Relaxed structures from a DFT study of Si substituting for Ti at the coincidence interface of C54 TiSi2(001) with Ta-terminated WC-type TaN(0001)

They can include metastable forms and reference structures, such as a clean host or a free molecule. Learned potentials proposed many of the starting structures, and made any amorphous part.

A slab (N57Si85Ta76Ti41), relaxed in r2SCAN with the first 59 atoms held:
259
Lattice="11.873 4.1324 0 2.3153 12.3972 0 0 0 34.83" pbc="T T F"
N 11.844 4.145 13.745
N 8.96 4.377 13.738
N 6.085 4.59 13.733
N 10.556 6.762 13.746
N 7.686 6.989 13.722
N 4.837 7.207 13.717
N 1.982 7.398 13.747
N 12.201 9.172 13.735
N 6.466 9.595 13.705
N 3.54 9.807 13.711
N 9.671 14.342 13.713
N 4.454 2.196 13.775
N 1.575 2.393 13.783
N 3.201 4.788 13.755
N 9.325 9.377 13.777
N 10.945 11.767 13.788
N 8.063 11.978 13.762
N 5.159 12.203 13.761
N 12.563 14.166 13.763
Ta 7.452 3.585 15.12
Ta 4.952 8.907 15.101
Ta 4.6 3.892 15.247
Ta 1.677 4.059 15.21
Ta 11.893 5.793 15.221
Ta 8.993 6.063 15.205
Ta 6.201 6.26 15.228
Ta 3.402 6.442 15.21
Ta 10.73 8.451 15.205
Ta 7.803 8.623 15.22
Ta 2.095 9.028 15.248
Ta 12.369 10.837 15.216
Ta 6.556 11.261 15.179
Ta 3.634 11.432 15.209
Ta 11.091 13.462 15.218
Ta 8.157 13.649 15.183
Ta 2.965 1.464 15.34
Ta 9.436 11.041 15.331
Ta 12.641 15.888 15.252
Si 10.111 5.504 17.448
Si 2.297 7.098 17.423
Si 11.968 9.564 17.449
Si 7.32 9.838 17.435
Si 5.025 10.939 17.399
Si 9.688 13.972 17.405
Si 5.088 2.686 17.46
Si 5.08 5.472 17.479
Si 7.348 7.04 17.46
Si 12.4 7.008 17.458
Ti 7.539 4.386 17.619
Ti 4.884 8.118 17.614
Si 2.646 9.87 17.597
Si 12.076 15.005 17.581
Ti 2.792 4.176 17.679
Ti 9.619 8.371 17.657
Ti 11.904 12.332 17.666
Ti 2.766 12.532 17.655
Ti 7.364 12.45 17.655
Si 2.771 1.491 17.88
Si 9.625 11.016 17.877
Ta 2.973 1.469 6.51
Ta 7.47 3.642 6.503
Ta 4.588 3.86 6.507
Ta 1.707 4.078 6.51
Ta 11.966 5.819 6.509
Ta 9.086 6.036 6.504
Ta 6.204 6.253 6.501
Ta 3.323 6.47 6.504
Ta 10.701 8.429 6.508
Ta 7.821 8.647 6.503
Ta 4.939 8.864 6.5
Ta 2.058 9.081 6.504
Ta 12.316 10.82 6.508
Ta 9.436 11.039 6.509
Ta 6.555 11.258 6.506
Ta 3.674 11.475 6.506
Ta 11.05 13.43 6.507
Ta 8.169 13.648 6.508
Ta 12.666 15.823 6.506
N 4.471 2.192 7.983
N 1.591 2.411 7.985
N 11.849 4.152 7.981
N 8.969 4.368 7.977
N 6.086 4.585 7.976
N 3.206 4.802 7.981
N 10.585 6.762 7.981
N 7.704 6.979 7.975
N 4.822 7.195 7.974
N 1.941 7.413 7.979
N 12.2 9.153 7.983
N 9.32 9.373 7.981
N 6.439 9.59 7.975
N 3.556 9.807 7.976
N 10.934 11.763 7.983
N 8.055 11.981 7.982
N 5.172 12.2 7.981
N 12.549 14.155 7.98
N 9.668 14.371 7.98
Ta 2.971 1.469 9.411
Ta 7.468 3.642 9.397
Ta 4.586 3.858 9.404
Ta 1.706 4.077 9.408
Ta 11.964 5.819 9.407
Ta 9.084 6.036 9.399
Ta 6.204 6.253 9.395
Ta 3.322 6.469 9.399
Ta 10.7 8.429 9.405
Ta 7.821 8.647 9.398
Ta 4.939 8.864 9.392
Ta 2.057 9.08 9.4
Ta 12.316 10.82 9.406
Ta 9.436 11.039 9.409
Ta 6.554 11.258 9.401
Ta 3.672 11.475 9.402
Ta 11.05 13.429 9.404
Ta 8.168 13.647 9.405
Ta 12.665 15.823 9.402
N 4.823 7.195 10.845
N 6.442 9.592 10.847
N 3.555 9.808 10.849
N 4.466 2.191 10.867
N 1.59 2.409 10.869
N 11.846 4.152 10.86
N 8.968 4.368 10.852
N 6.084 4.584 10.852
N 3.205 4.799 10.859
N 10.582 6.762 10.859
N 7.703 6.98 10.851
N 1.944 7.412 10.858
N 12.2 9.154 10.862
N 9.322 9.376 10.861
N 10.935 11.762 10.864
N 8.057 11.98 10.861
N 5.171 12.204 10.863
N 12.551 14.155 10.859
N 9.668 14.368 10.854
Ta 2.965 1.468 12.335
Ta 7.467 3.639 12.291
Ta 4.583 3.855 12.313
Ta 1.704 4.075 12.317
Ta 11.957 5.819 12.316
Ta 9.082 6.037 12.303
Ta 6.2 6.252 12.294
Ta 3.327 6.464 12.304
Ta 10.699 8.433 12.312
Ta 7.825 8.654 12.299
Ta 4.942 8.866 12.281
Ta 2.059 9.081 12.308
Ta 12.321 10.821 12.314
Ta 9.443 11.039 12.332
Ta 6.557 11.261 12.303
Ta 3.67 11.477 12.304
Ta 11.054 13.424 12.311
Ta 8.168 13.643 12.307
Ta 12.662 15.821 12.311
Ti 3.794 6.251 19.615
Ti 8.614 6.256 19.616
Si 8.683 3.508 19.709
Si 6.184 4.848 19.68
Si 10.972 4.843 19.73
Si 1.402 4.882 19.703
Si 11.005 7.625 19.686
Si 6.232 7.655 19.684
Si 3.727 8.991 19.704
Ti 6.154 10.378 19.686
Si 13.294 11.8 19.734
Ti 8.565 14.521 19.703
Ti 1.464 2.15 19.804
Si 3.921 3.482 19.779
Si 8.485 9.023 19.773
Ti 10.941 10.354 19.807
Si 3.857 11.779 19.787
Si 8.53 11.789 19.829
Si 6.196 13.108 19.827
Si 10.86 13.123 19.807
Ti 13.299 14.518 19.785
Si 6.273 3.532 21.844
Si 3.784 4.882 21.839
Si 8.554 4.878 21.834
Ti 6.202 6.249 21.826
Si 3.849 7.623 21.825
Si 8.623 7.627 21.835
Si 6.133 8.971 21.828
Si 1.449 0.723 21.89
Ti 3.847 2.131 21.91
Si 1.505 3.549 21.906
Ti 1.435 6.255 21.891
Ti 10.966 6.254 21.885
Si 10.897 8.954 21.91
Ti 3.782 10.365 21.875
Ti 8.562 10.366 21.916
Si 6.197 11.738 21.877
Si 10.95 11.78 21.908
Si 13.254 13.124 21.898
Si 8.527 13.156 21.895
Ti 10.932 14.538 21.892
Si 13.327 15.911 21.901
Si 0.307 1.4 24.014
Si 2.609 2.813 24.04
Si 7.374 2.81 23.979
Ti 5.03 4.196 23.975
Ti 9.772 4.199 24.003
Si 2.661 5.554 24.041
Si 7.433 5.597 23.965
Si 4.97 6.905 23.952
Si 9.739 6.962 24.05
Ti 2.63 8.301 23.982
Ti 7.37 8.305 23.961
Ti 12.14 8.321 24.025
Si 5.028 9.695 23.951
Si 2.564 11.05 24.041
Si 7.336 11.054 23.974
Si 12.092 11.105 24.034
Ti 4.99 12.448 23.985
Ti 9.726 12.452 24.021
Si 7.382 13.85 23.982
Si 9.802 9.687 24.067
Si 12.152 13.843 24.069
Si 2.741 1.394 26.11
Si 5.016 2.798 26.114
Ti 7.394 4.195 26.122
Si 5.086 5.547 26.128
Si 9.654 5.574 26.118
Si 2.731 6.949 26.108
Si 12.216 6.882 26.069
Si 7.33 6.97 26.136
Ti 5.013 8.323 26.082
Si 2.758 9.637 26.125
Si 7.376 9.712 26.077
Si 12.071 9.756 26.098
Si 4.931 11.044 26.092
Ti 7.358 12.444 26.068
Si 9.783 13.873 26.137
Si 9.659 11.096 26.166
Ti 2.593 12.45 26.231
Si 11.951 15.245 26.167
Ti 2.585 4.197 26.27
Ti 9.832 8.304 26.321
Ti 12.117 12.428 26.278
Si 13.334 14.511 27.923
Si 10.969 6.07 28.037
Si 1.47 6.506 28.07
Ti 1.607 2.034 28.215
Si 4 3.449 28.225
Si 12.283 8.337 28.222
Si 8.306 9.12 28.249
Ti 6.142 10.412 28.22
Si 4.018 11.768 28.241
Si 6.218 13.111 28.245
Si 6.131 4.761 28.322
Ti 3.971 6.272 28.27
Ti 8.444 6.268 28.301
Si 6.197 7.743 28.287
Ti 10.789 10.395 28.298
Si 8.425 11.782 28.3
Si 10.604 13.055 28.303
Ti 8.52 14.483 28.268
Si 8.277 3.698 28.549
Si 4.032 8.833 28.452
Si 10.053 8.064 29.286

A slab (N57Si84Ta76Ti42), relaxed in r2SCAN with the first 59 atoms held:
259
Lattice="11.873 4.1324 0 2.3153 12.3972 0 0 0 34.83" pbc="T T F"
N 11.844 4.145 13.745
N 8.96 4.377 13.738
N 6.085 4.59 13.733
N 10.556 6.762 13.746
N 7.686 6.989 13.722
N 4.837 7.207 13.717
N 1.982 7.398 13.747
N 12.201 9.172 13.735
N 6.466 9.595 13.705
N 3.54 9.807 13.711
N 9.671 14.342 13.713
N 4.454 2.196 13.775
N 1.575 2.393 13.783
N 3.201 4.788 13.755
N 9.325 9.377 13.777
N 10.945 11.767 13.788
N 8.063 11.978 13.762
N 5.159 12.203 13.761
N 12.563 14.166 13.763
Ta 7.452 3.585 15.12
Ta 4.952 8.907 15.101
Ta 4.6 3.892 15.247
Ta 1.677 4.059 15.21
Ta 11.893 5.793 15.221
Ta 8.993 6.063 15.205
Ta 6.201 6.26 15.228
Ta 3.402 6.442 15.21
Ta 10.73 8.451 15.205
Ta 7.803 8.623 15.22
Ta 2.095 9.028 15.248
Ta 12.369 10.837 15.216
Ta 6.556 11.261 15.179
Ta 3.634 11.432 15.209
Ta 11.091 13.462 15.218
Ta 8.157 13.649 15.183
Ta 2.965 1.464 15.34
Ta 9.436 11.041 15.331
Ta 12.641 15.888 15.252
Si 10.111 5.504 17.448
Si 2.297 7.098 17.423
Si 11.968 9.564 17.449
Si 7.32 9.838 17.435
Si 5.025 10.939 17.399
Si 9.688 13.972 17.405
Si 5.088 2.686 17.46
Si 5.08 5.472 17.479
Si 7.348 7.04 17.46
Si 12.4 7.008 17.458
Ti 7.539 4.386 17.619
Ti 4.884 8.118 17.614
Si 2.646 9.87 17.597
Si 12.076 15.005 17.581
Ti 2.792 4.176 17.679
Ti 9.619 8.371 17.657
Ti 11.904 12.332 17.666
Ti 2.766 12.532 17.655
Ti 7.364 12.45 17.655
Si 2.771 1.491 17.88
Si 9.625 11.016 17.877
Ta 2.973 1.469 6.51
Ta 7.47 3.642 6.503
Ta 4.588 3.86 6.507
Ta 1.707 4.078 6.51
Ta 11.966 5.819 6.509
Ta 9.086 6.036 6.504
Ta 6.204 6.253 6.501
Ta 3.323 6.47 6.504
Ta 10.701 8.429 6.508
Ta 7.821 8.647 6.503
Ta 4.939 8.864 6.5
Ta 2.058 9.081 6.504
Ta 12.316 10.82 6.508
Ta 9.436 11.039 6.509
Ta 6.555 11.258 6.506
Ta 3.674 11.475 6.506
Ta 11.05 13.43 6.507
Ta 8.169 13.648 6.508
Ta 12.666 15.823 6.506
N 4.471 2.192 7.983
N 1.591 2.411 7.985
N 11.849 4.152 7.981
N 8.969 4.368 7.977
N 6.086 4.585 7.976
N 3.206 4.802 7.981
N 10.585 6.762 7.981
N 7.704 6.979 7.975
N 4.822 7.195 7.974
N 1.941 7.413 7.979
N 12.2 9.153 7.983
N 9.32 9.373 7.981
N 6.439 9.59 7.975
N 3.556 9.807 7.976
N 10.934 11.763 7.983
N 8.055 11.981 7.982
N 5.172 12.2 7.981
N 12.549 14.155 7.979
N 9.668 14.371 7.98
Ta 2.971 1.469 9.411
Ta 7.468 3.642 9.397
Ta 4.586 3.859 9.404
Ta 1.706 4.077 9.408
Ta 11.964 5.819 9.407
Ta 9.084 6.036 9.399
Ta 6.204 6.253 9.395
Ta 3.322 6.469 9.399
Ta 10.7 8.429 9.405
Ta 7.821 8.647 9.398
Ta 4.939 8.864 9.392
Ta 2.058 9.08 9.4
Ta 12.316 10.82 9.406
Ta 9.436 11.039 9.409
Ta 6.554 11.258 9.401
Ta 3.672 11.475 9.402
Ta 11.05 13.429 9.404
Ta 8.168 13.647 9.404
Ta 12.665 15.823 9.402
N 4.823 7.195 10.845
N 6.442 9.592 10.847
N 3.555 9.808 10.849
N 4.466 2.191 10.867
N 1.59 2.409 10.869
N 11.846 4.152 10.86
N 8.968 4.368 10.852
N 6.084 4.584 10.852
N 3.205 4.799 10.859
N 10.582 6.762 10.859
N 7.703 6.98 10.851
N 1.944 7.412 10.858
N 12.2 9.154 10.862
N 9.322 9.376 10.861
N 10.935 11.761 10.864
N 8.057 11.98 10.861
N 5.171 12.204 10.863
N 12.551 14.155 10.859
N 9.668 14.368 10.854
Ta 2.965 1.468 12.335
Ta 7.467 3.639 12.291
Ta 4.583 3.855 12.313
Ta 1.704 4.075 12.317
Ta 11.957 5.819 12.316
Ta 9.082 6.037 12.303
Ta 6.2 6.252 12.294
Ta 3.327 6.464 12.304
Ta 10.699 8.433 12.312
Ta 7.825 8.654 12.299
Ta 4.942 8.866 12.281
Ta 2.059 9.081 12.308
Ta 12.321 10.821 12.314
Ta 9.443 11.039 12.332
Ta 6.557 11.261 12.303
Ta 3.67 11.477 12.304
Ta 11.054 13.424 12.311
Ta 8.168 13.643 12.307
Ta 12.662 15.821 12.311
Ti 3.793 6.252 19.617
Ti 8.613 6.254 19.621
Si 8.686 3.511 19.712
Si 6.184 4.847 19.685
Si 10.971 4.841 19.728
Si 1.402 4.88 19.7
Si 11.004 7.625 19.684
Si 6.23 7.655 19.689
Si 3.728 8.992 19.703
Ti 6.155 10.377 19.688
Si 13.295 11.802 19.73
Ti 8.566 14.522 19.706
Ti 1.463 2.15 19.803
Si 3.921 3.482 19.778
Si 8.484 9.021 19.774
Ti 10.941 10.353 19.804
Si 3.856 11.779 19.786
Si 8.53 11.789 19.829
Si 6.198 13.11 19.827
Si 10.862 13.124 19.808
Ti 13.3 14.52 19.783
Si 3.785 4.881 21.839
Si 8.553 4.877 21.844
Ti 6.206 6.246 21.834
Si 3.844 7.626 21.823
Si 8.625 7.628 21.843
Si 6.134 8.971 21.835
Si 1.448 0.724 21.885
Ti 3.845 2.132 21.91
Si 6.276 3.529 21.852
Si 1.504 3.551 21.904
Ti 1.435 6.251 21.879
Ti 10.964 6.257 21.878
Si 10.894 8.951 21.906
Ti 3.783 10.366 21.875
Ti 8.562 10.365 21.916
Si 6.195 11.739 21.876
Si 10.949 11.777 21.901
Si 13.259 13.123 21.893
Si 8.524 13.157 21.895
Ti 10.927 14.54 21.898
Si 13.324 15.911 21.901
Si 4.969 6.914 23.943
Si 0.304 1.408 23.998
Si 2.606 2.812 24.045
Si 7.38 2.821 24.005
Ti 5.022 4.196 23.978
Ti 9.78 4.187 24.01
Si 2.652 5.556 24.034
Si 7.438 5.589 23.993
Si 9.736 6.95 24.05
Ti 2.632 8.308 23.985
Ti 7.371 8.303 23.973
Ti 12.137 8.321 24.023
Si 5.023 9.703 23.958
Si 2.573 11.053 24.036
Si 7.335 11.059 23.972
Si 12.092 11.09 24.011
Ti 9.727 12.444 24.012
Ti 4.988 12.456 23.982
Si 12.146 13.825 24.037
Si 7.385 13.856 23.982
Si 9.799 9.683 24.073
Si 2.753 1.396 26.122
Si 5.003 2.809 26.112
Si 9.667 5.543 26.115
Si 5.034 5.577 26.101
Si 12.224 6.879 26.07
Si 2.711 6.962 26.091
Ti 5.011 8.323 26.073
Si 7.379 9.727 26.078
Si 12.045 9.75 26.098
Si 4.953 11.061 26.088
Ti 7.355 12.451 26.069
Si 9.759 13.844 26.119
Ti 7.403 4.188 26.191
Si 7.329 6.978 26.157
Si 2.655 9.656 26.167
Si 9.641 11.094 26.169
Ti 12.117 12.42 26.228
Ti 2.599 12.463 26.197
Si 12.106 15.197 26.18
Ti 2.575 4.203 26.267
Ti 9.825 8.289 26.329
Si 10.971 6.038 28.035
Si 1.429 6.525 28.051
Ti 1.616 1.998 28.225
Ti 6.267 2.2 28.222
Si 3.987 3.448 28.238
Si 6.027 4.893 28.225
Si 12.257 8.321 28.198
Ti 6.165 10.454 28.217
Si 3.837 11.576 28.191
Si 10.781 13.251 28.242
Si 8.869 3.507 28.313
Ti 8.441 6.219 28.3
Ti 3.926 6.346 28.265
Si 6.15 7.762 28.284
Si 3.851 8.985 28.291
Si 8.282 9.088 28.25
Ti 10.744 10.407 28.307
Si 8.462 11.924 28.309
Si 6.286 13.135 28.277
Ti 13.304 14.355 28.26
Si 10.041 8.032 29.267

A slab (N57Si85Ta76Ti41), relaxed in r2SCAN with the first 59 atoms held:
259
Lattice="11.873 4.1324 0 2.3153 12.3972 0 0 0 34.83" pbc="T T F"
N 11.844 4.145 13.745
N 8.96 4.377 13.738
N 6.085 4.59 13.733
N 10.556 6.762 13.746
N 7.686 6.989 13.722
N 4.837 7.207 13.717
N 1.982 7.398 13.747
N 12.201 9.172 13.735
N 6.466 9.595 13.705
N 3.54 9.807 13.711
N 9.671 14.342 13.713
N 4.454 2.196 13.775
N 1.575 2.393 13.783
N 3.201 4.788 13.755
N 9.325 9.377 13.777
N 10.945 11.767 13.788
N 8.063 11.978 13.762
N 5.159 12.203 13.761
N 12.563 14.166 13.763
Ta 7.452 3.585 15.12
Ta 4.952 8.907 15.101
Ta 4.6 3.892 15.247
Ta 1.677 4.059 15.21
Ta 11.893 5.793 15.221
Ta 8.993 6.063 15.205
Ta 6.201 6.26 15.228
Ta 3.402 6.442 15.21
Ta 10.73 8.451 15.205
Ta 7.803 8.623 15.22
Ta 2.095 9.028 15.248
Ta 12.369 10.837 15.216
Ta 6.556 11.261 15.179
Ta 3.634 11.432 15.209
Ta 11.091 13.462 15.218
Ta 8.157 13.649 15.183
Ta 2.965 1.464 15.34
Ta 9.436 11.041 15.331
Ta 12.641 15.888 15.252
Si 10.111 5.504 17.448
Si 2.297 7.098 17.423
Si 11.968 9.564 17.449
Si 7.32 9.838 17.435
Si 5.025 10.939 17.399
Si 9.688 13.972 17.405
Si 5.088 2.686 17.46
Si 5.08 5.472 17.479
Si 7.348 7.04 17.46
Si 12.4 7.008 17.458
Ti 7.539 4.386 17.619
Ti 4.884 8.118 17.614
Si 2.646 9.87 17.597
Si 12.076 15.005 17.581
Ti 2.792 4.176 17.679
Ti 9.619 8.371 17.657
Ti 11.904 12.332 17.666
Ti 2.766 12.532 17.655
Ti 7.364 12.45 17.655
Si 2.771 1.491 17.88
Si 9.625 11.016 17.877
Ta 2.973 1.469 6.51
Ta 7.47 3.642 6.503
Ta 4.588 3.86 6.507
Ta 1.707 4.078 6.51
Ta 11.966 5.819 6.509
Ta 9.086 6.036 6.504
Ta 6.204 6.253 6.501
Ta 3.323 6.47 6.504
Ta 10.701 8.429 6.508
Ta 7.821 8.647 6.503
Ta 4.939 8.864 6.5
Ta 2.058 9.081 6.504
Ta 12.316 10.82 6.508
Ta 9.436 11.039 6.509
Ta 6.555 11.258 6.506
Ta 3.674 11.475 6.506
Ta 11.05 13.43 6.507
Ta 8.169 13.648 6.508
Ta 12.666 15.823 6.506
N 4.471 2.192 7.983
N 1.591 2.411 7.985
N 11.849 4.152 7.981
N 8.969 4.368 7.977
N 6.086 4.585 7.976
N 3.206 4.802 7.981
N 10.585 6.762 7.981
N 7.704 6.979 7.975
N 4.822 7.195 7.974
N 1.941 7.413 7.979
N 12.2 9.153 7.983
N 9.32 9.373 7.981
N 6.439 9.59 7.975
N 3.556 9.807 7.976
N 10.934 11.763 7.983
N 8.055 11.981 7.982
N 5.172 12.2 7.981
N 12.549 14.155 7.98
N 9.668 14.371 7.98
Ta 2.971 1.469 9.411
Ta 7.468 3.642 9.397
Ta 4.586 3.858 9.404
Ta 1.706 4.077 9.408
Ta 11.964 5.819 9.407
Ta 9.084 6.036 9.399
Ta 6.204 6.253 9.395
Ta 3.322 6.469 9.399
Ta 10.7 8.429 9.405
Ta 7.821 8.647 9.398
Ta 4.939 8.864 9.392
Ta 2.058 9.08 9.4
Ta 12.316 10.82 9.406
Ta 9.436 11.039 9.409
Ta 6.554 11.258 9.401
Ta 3.672 11.475 9.402
Ta 11.05 13.429 9.404
Ta 8.168 13.647 9.405
Ta 12.665 15.823 9.402
N 4.823 7.195 10.845
N 6.442 9.592 10.847
N 3.555 9.808 10.849
N 4.466 2.191 10.867
N 1.59 2.409 10.869
N 11.846 4.152 10.86
N 8.968 4.368 10.852
N 6.084 4.584 10.852
N 3.205 4.799 10.859
N 10.582 6.762 10.859
N 7.703 6.98 10.851
N 1.944 7.412 10.858
N 12.2 9.154 10.862
N 9.322 9.376 10.861
N 10.935 11.761 10.865
N 8.057 11.98 10.861
N 5.171 12.204 10.863
N 12.551 14.155 10.859
N 9.668 14.368 10.855
Ta 2.965 1.468 12.335
Ta 7.467 3.639 12.291
Ta 4.583 3.855 12.313
Ta 1.704 4.075 12.317
Ta 11.957 5.819 12.316
Ta 9.082 6.037 12.303
Ta 6.2 6.252 12.294
Ta 3.327 6.464 12.304
Ta 10.699 8.433 12.312
Ta 7.825 8.654 12.299
Ta 4.942 8.866 12.282
Ta 2.059 9.081 12.308
Ta 12.321 10.821 12.314
Ta 9.443 11.039 12.332
Ta 6.557 11.261 12.303
Ta 3.67 11.477 12.304
Ta 11.054 13.424 12.311
Ta 8.168 13.643 12.307
Ta 12.662 15.821 12.311
Ti 3.793 6.25 19.626
Ti 8.614 6.257 19.613
Si 8.687 3.516 19.706
Si 10.97 4.836 19.714
Si 1.403 4.874 19.696
Si 6.182 4.855 19.694
Si 11.001 7.623 19.668
Si 6.232 7.659 19.704
Si 3.724 8.99 19.709
Ti 6.155 10.379 19.705
Si 13.294 11.802 19.723
Ti 8.564 14.526 19.714
Ti 1.46 2.145 19.804
Si 3.919 3.48 19.79
Si 8.488 9.03 19.77
Ti 10.946 10.354 19.785
Si 3.851 11.777 19.799
Si 8.534 11.796 19.828
Si 6.189 13.111 19.841
Si 10.864 13.127 19.796
Ti 13.298 14.518 19.769
Si 8.546 4.88 21.826
Ti 10.972 6.253 21.846
Si 3.848 7.63 21.842
Si 8.609 7.628 21.832
Si 1.453 0.725 21.905
Ti 3.848 2.131 21.939
Si 1.513 3.549 21.896
Si 6.268 3.536 21.868
Si 3.784 4.88 21.856
Ti 1.445 6.248 21.867
Ti 6.199 6.252 21.863
Si 6.114 8.973 21.864
Si 10.904 8.954 21.869
Ti 3.801 10.359 21.89
Ti 8.534 10.38 21.91
Si 6.202 11.747 21.919
Si 10.946 11.774 21.871
Si 13.279 13.126 21.87
Si 8.51 13.155 21.902
Ti 10.913 14.546 21.878
Si 13.321 15.913 21.872
Si 0.311 1.466 23.995
Si 7.367 2.817 24.023
Ti 5.018 4.195 23.992
Ti 9.782 4.201 23.982
Si 2.676 5.562 24.046
Si 7.417 5.56 24.025
Si 9.724 6.908 23.964
Si 4.971 6.973 24.004
Ti 2.617 8.315 23.996
Ti 7.38 8.309 23.975
Ti 12.122 8.31 23.998
Si 9.79 9.695 23.968
Si 2.58 11.077 23.982
Si 12.096 11.055 23.955
Ti 4.98 12.457 24.029
Ti 9.743 12.45 23.987
Si 7.38 13.795 24.035
Si 12.137 13.849 23.956
Si 2.614 2.836 24.075
Si 5.041 9.711 24.065
Si 7.318 11.049 24.068
Si 2.533 1.442 26.139
Si 5.092 2.768 26.061
Si 9.84 5.544 26.137
Si 4.963 5.624 26.076
Si 2.547 6.971 26.144
Si 7.487 6.951 26.099
Ti 9.773 8.324 26.095
Si 7.517 9.634 26.137
Si 2.662 9.732 26.123
Si 12.127 9.728 26.086
Si 9.684 11.047 26.101
Ti 12.113 12.45 26.051
Ti 2.591 12.455 26.133
Si 9.81 13.798 26.102
Si 12.091 15.191 26.105
Si 12.092 6.971 26.162
Si 4.831 11.107 26.18
Ti 2.714 4.181 26.322
Ti 7.344 4.201 26.257
Ti 5.001 8.293 26.267
Ti 7.349 12.456 26.25
Si 6.212 10.368 27.934
Si 3.857 1.954 28.042
Si 6.224 6.516 28.058
Si 8.758 3.45 28.215
Si 5.167 4.217 28.21
Ti 10.901 10.418 28.229
Si 10.979 13.118 28.236
Ti 8.683 14.445 28.204
Ti 1.33 2.142 28.321
Si 10.886 4.764 28.331
Si 1.191 4.994 28.255
Ti 3.672 6.272 28.279
Ti 8.723 6.275 28.273
Si 10.954 7.748 28.303
Si 3.496 8.931 28.292
Si 8.788 11.782 28.252
Si 13.188 11.789 28.279
Ti 13.28 14.485 28.259
Si 8.786 8.837 28.461
Si 3.477 11.965 28.557
Si 2.944 3.948 29.29
